Relaxed crystal structures

HoHg3 (P63/mmc), relaxed in r2SCAN:
{"group": "P6_3/mmc", "cell": {"a": 6.566, "c": 4.93}, "sites": [["Ho", "2c", "1/3", "2/3", 0.25], ["Hg", "6h", 0.834, 0.668, 0.25]]}

Hg2ZnTe3 (Imm2), relaxed in r2SCAN:
{"group": "Imm2", "cell": {"a": 13.592, "b": 4.526, "c": 6.418}, "sites": [["Zn", "2a", 0, 0, 0], ["Hg", "4c", 0.3368, 0, 0.9992], ["Te", "2b", 0, 0.5, 0.224], ["Te", "4c", 0.1595, 0, 0.7642]]}

Hg5Al2Te8 (I-4m2), relaxed in r2SCAN:
{"group": "I-4m2", "cell": {"a": 9.039, "c": 12.466}, "sites": [["Al", "4f", 0, 0.5, 0.9981], ["Hg", "2b", 0, 0, 0.5], ["Hg", "8h", 0.2734, 0.7734, 0.25], ["Te", "8i", 0.2422, 0, 0.1005], ["Te", "8i", 0.2618, 0, 0.6261]]}

Hg2ZnTe3 (Cmc21), relaxed in r2SCAN:
{"group": "Cmc2_1", "cell": {"a": 13.554, "b": 7.836, "c": 7.435}, "sites": [["Zn", "4a", 0, 0.1621, 0.498], ["Hg", "8b", 0.163, 0.3293, 0.0021], ["Te", "8b", 0.1586, 0.3257, 0.3836], ["Te", "4a", 0, 0.1483, 0.8563]]}

Hg2MnTe3 (Imm2), relaxed in r2SCAN:
{"group": "Imm2", "cell": {"a": 13.728, "b": 4.587, "c": 6.468}, "sites": [["Mn", "2a", 0, 0, 0], ["Hg", "4c", 0.3341, 0, 0.994], ["Te", "2b", 0, 0.5, 0.229], ["Te", "4c", 0.1611, 0, 0.7536]]}

Hg2ZnTe3 (I-4m2), relaxed in r2SCAN:
{"group": "I-4m2", "cell": {"a": 4.522, "c": 19.354}, "sites": [["Zn", "2a", 0, 0, 0], ["Hg", "4e", 0, 0, 0.3377], ["Te", "4f", 0, 0.5, 0.0741], ["Te", "2d", 0, 0.5, 0.75]]}
